Relaxed structures: I41/a BaMoO4(101) on Fm-3m PbF2(111)

2 cells of BaMoO4(101) on 5 of PbF2(111), with [11-1] along [1-21]; the film is strained by +1.6% and −4.1% in the plane and +1.4% along its normal. The learned potential PET-MAD placed the film on the substrate, for up to three pairs of terminations. DFT then relaxed up to 6 Å on each side of the interface, with the rest of the substrate held and the rest of the film rigid, and the same atoms of each slab alone.

The interface (16 Ba, 60 F, 16 Mo, 64 O and 30 Pb atoms), relaxed in r2SCAN+rVV10:
186
Lattice="0 7.2183 0 -10.4187 -3.6092 0 0 0 53.76" pbc="T T F"
F -8.336 0.006 6.96
F -4.169 0.006 6.96
F -0.001 0.006 6.96
F -6.252 3.616 6.96
F -2.085 3.616 6.96
Pb -8.342 -2.401 7.623
Pb -6.258 1.208 7.623
Pb -2.09 1.208 7.623
Pb -4.174 4.817 7.623
Pb -0.007 4.817 7.623
F -6.252 -1.197 8.549
F -8.336 2.412 8.549
F -4.168 2.412 8.549
F -0.001 2.412 8.549
F -2.085 6.021 8.549
F -8.334 -2.403 10.084
F -10.417 1.206 10.084
F -6.25 1.206 10.084
F -2.082 1.206 10.084
F -4.166 4.815 10.084
Pb -6.255 -1.2 11.01
Pb -8.338 2.409 11.01
Pb -4.171 2.409 11.01
Pb -0.003 2.409 11.01
Pb -2.087 6.019 11.01
F -8.335 0 11.88
F -4.168 0 11.88
F 0 0 11.88
F -6.251 3.609 11.88
F -2.084 3.609 11.88
F -6.251 -1.203 13.581
F -8.335 2.406 13.581
F -4.168 2.406 13.581
F 0 2.406 13.581
F -2.084 6.015 13.581
Pb -8.335 0 14.432
Pb -4.168 0 14.432
Pb 0 0 14.432
Pb -6.251 3.609 14.432
Pb -2.084 3.609 14.432
F -8.335 -2.406 15.283
F -6.251 1.203 15.283
F -2.084 1.203 15.283
F -4.168 4.812 15.283
F 0 4.812 15.283
F -8.335 0 16.984
F -4.168 0 16.984
F 0 0 16.984
F -6.251 3.609 16.984
F -2.084 3.609 16.984
Pb -8.335 -2.406 17.835
Pb -6.251 1.203 17.835
Pb -2.084 1.203 17.835
Pb -4.168 4.812 17.835
Pb 0 4.812 17.835
F -6.251 -1.203 18.685
F -8.335 2.406 18.685
F -4.168 2.406 18.685
F 0 2.406 18.685
F -2.084 6.015 18.685
F -8.335 -2.406 20.387
F -6.251 1.203 20.387
F -2.084 1.203 20.387
F -4.168 4.812 20.387
F 0 4.812 20.387
Pb -8.422 2.413 21.228
Pb -4.198 2.353 21.207
Pb -10.377 -1.258 21.29
Pb -6.214 -1.185 21.255
Pb -2.058 6.072 21.254
F -0.037 7.196 21.916
F -6.199 3.47 22.099
F -8.373 0.096 22.186
F -4.233 0.025 22.278
F -1.956 3.704 22.349
F -6.869 -1.644 23.524
F -10.026 -1.565 23.725
F -4.098 2.555 23.702
F -8.442 2.52 23.787
F -2.015 6.291 23.825
Pb -6.368 3.429 24.454
Pb -8.31 -0.13 24.572
F -6.149 0.91 24.603
Pb -2.385 3.999 24.591
Pb -3.903 0.348 24.897
Pb -10.315 -3.539 25.052
F -4.553 5.244 25.172
F -0.165 4.581 25.303
F -1.743 1.754 25.52
F -8.081 -2.404 25.792
O -4.867 2.697 27.237
O -10.292 -2.982 27.492
Ba -5.858 5.137 27.539
O -4.209 0.014 27.569
Ba -0.536 3.193 27.567
O -9.392 1.637 28.03
O -7.356 -0.136 28.336
O -2.115 5.228 28.304
Mo -4.232 1.565 28.438
Mo -9.451 3.24 28.707
O -2.578 2.07 28.846
O -7.797 3.856 28.921
O -4.469 4.491 29.73
O -9.659 -0.939 29.812
Mo -8.043 -0.205 29.944
O -5.199 1.468 29.92
Mo -2.842 5.19 29.898
O -10.35 3.239 30.24
O -3.016 -0.422 30.636
O -8.164 1.371 30.755
O -6.966 -1.2 30.945
O -1.808 4.219 30.966
Ba -1.334 1.637 31.248
Ba -6.491 3.431 31.246
Ba -5.027 -0.093 32.521
Ba -10.236 1.712 32.521
O -9.669 -0.839 32.756
O -4.46 4.575 32.756
O -3.386 1.984 33.051
O -8.596 3.788 33.051
O -1.218 0.169 33.504
O -6.428 1.974 33.504
Mo -8.701 -1.846 33.84
Mo -3.492 3.567 33.84
O -7.082 -1.163 34.045
O -1.873 4.251 34.045
O -3.62 -0.628 34.887
O -8.83 1.177 34.887
Mo -2.005 0.065 35.092
Mo -7.215 1.87 35.092
O -9.493 -1.948 35.426
O -4.284 3.466 35.426
O -2.121 1.649 35.88
O -7.33 3.454 35.88
O -6.238 0.865 36.171
O -1.029 6.279 36.171
Ba -5.682 -1.687 36.413
Ba -0.473 3.727 36.413
Ba -4.173 1.977 37.701
Ba -9.383 3.781 37.701
O -3.606 -0.574 37.935
O -8.816 1.231 37.935
O -7.742 -1.361 38.231
O -2.533 4.053 38.231
O -0.365 2.238 38.684
O -5.574 4.043 38.684
Mo -7.848 0.223 39.02
Mo -2.639 5.637 39.02
O -6.228 0.906 39.225
O -1.019 6.32 39.225
O -2.767 1.441 40.066
O -7.976 3.246 40.066
Mo -1.152 2.134 40.271
Mo -6.361 3.939 40.271
O -8.64 0.122 40.605
O -3.431 5.536 40.605
O -6.477 -1.696 41.06
O -1.268 3.718 41.06
O -0.175 1.13 41.351
O -5.385 2.934 41.351
Ba -4.829 0.382 41.593
Ba -10.038 2.187 41.593
Ba -8.546 -1.324 42.872
Ba -3.336 4.089 42.872
O -2.812 1.509 43.129
O -8.021 3.313 43.129
O -6.896 0.731 43.429
O -1.687 6.145 43.429
O -4.758 -1.163 43.999
O -9.968 0.642 43.999
Mo -1.793 0.523 44.191
Mo -7.002 2.328 44.191
O -0.146 1.185 44.347
O -5.355 2.99 44.347
O -7.333 -1.702 45.297
O -2.124 3.712 45.297
Mo -5.644 -1.16 45.543
Mo -0.434 4.254 45.543
O -2.519 0.538 45.785
O -7.728 2.342 45.785
O -5.608 0.445 46.255
O -0.399 5.859 46.255
Ba -9.291 -2.917 46.56
Ba -4.081 2.497 46.56
O -10.142 -0.466 46.703
O -4.932 4.948 46.703

The strained slab of I41/a BaMoO4(101) alone (16 Ba, 16 Mo and 64 O atoms), relaxed in r2SCAN+rVV10:
96
Lattice="0 7.2183 0 -10.4187 -3.6092 0 0 0 33.6" pbc="T T F"
O -10.146 -2.835 7.203
O -4.934 2.582 7.209
Ba -0.576 3.227 7.361
Ba -5.781 5.036 7.364
O -4.251 -0.131 7.659
O -9.466 1.669 7.657
O -7.344 -0.221 8.108
O -2.138 5.191 8.108
Mo -4.221 1.473 8.374
Mo -9.433 3.275 8.369
O -2.531 2.014 8.625
O -7.742 3.813 8.618
O -9.71 -0.889 9.554
O -4.5 4.525 9.558
Mo -8.065 -0.22 9.705
Mo -2.854 5.195 9.707
O -5.115 1.467 9.913
O -10.324 3.272 9.909
O -2.965 -0.427 10.468
O -8.174 1.375 10.469
O -7.038 -1.212 10.755
O -1.826 4.205 10.757
Ba -1.313 1.627 11.036
Ba -6.524 3.43 11.034
Ba -5.033 -0.089 12.302
Ba -10.242 1.715 12.302
O -9.675 -0.836 12.537
O -4.466 4.578 12.537
O -3.392 1.987 12.832
O -8.602 3.791 12.832
O -1.224 0.172 13.285
O -6.434 1.977 13.285
Mo -8.707 -1.843 13.621
Mo -3.498 3.571 13.621
O -7.088 -1.16 13.826
O -1.878 4.254 13.826
O -3.626 -0.625 14.668
O -8.836 1.18 14.668
Mo -2.011 0.068 14.872
Mo -7.221 1.873 14.872
O -9.499 -1.944 15.207
O -4.29 3.469 15.207
O -2.127 1.652 15.661
O -7.336 3.457 15.661
O -6.244 0.868 15.952
O -1.035 6.282 15.952
Ba -5.688 -1.684 16.194
Ba -0.479 3.73 16.194
Ba -4.179 1.98 17.482
Ba -9.389 3.784 17.482
O -3.612 -0.571 17.716
O -8.822 1.234 17.716
O -7.748 -1.358 18.012
O -2.539 4.056 18.012
O -0.371 2.241 18.465
O -5.58 4.046 18.465
Mo -7.854 0.226 18.801
Mo -2.645 5.64 18.801
O -6.234 0.909 19.006
O -1.025 6.323 19.006
O -2.773 1.445 19.847
O -7.982 3.249 19.847
Mo -1.158 2.137 20.052
Mo -6.367 3.942 20.052
O -8.646 0.125 20.386
O -3.437 5.539 20.386
O -6.483 -1.692 20.84
O -1.273 3.721 20.84
O -0.181 1.133 21.131
O -5.391 2.937 21.131
Ba -4.835 0.385 21.374
Ba -10.044 2.19 21.374
Ba -8.552 -1.321 22.653
Ba -3.342 4.093 22.653
O -2.818 1.512 22.91
O -8.027 3.316 22.91
O -6.902 0.734 23.21
O -1.693 6.148 23.21
O -4.764 -1.16 23.779
O -9.974 0.645 23.779
Mo -1.798 0.526 23.971
Mo -7.008 2.331 23.971
O -0.152 1.189 24.128
O -5.361 2.993 24.128
O -7.339 -1.699 25.078
O -2.13 3.715 25.078
Mo -5.649 -1.157 25.324
Mo -0.44 4.257 25.324
O -2.525 0.541 25.566
O -7.734 2.345 25.566
O -5.614 0.448 26.036
O -0.405 5.862 26.036
Ba -9.296 -2.914 26.341
Ba -4.087 2.5 26.341
O -10.148 -0.463 26.484
O -4.938 4.951 26.484
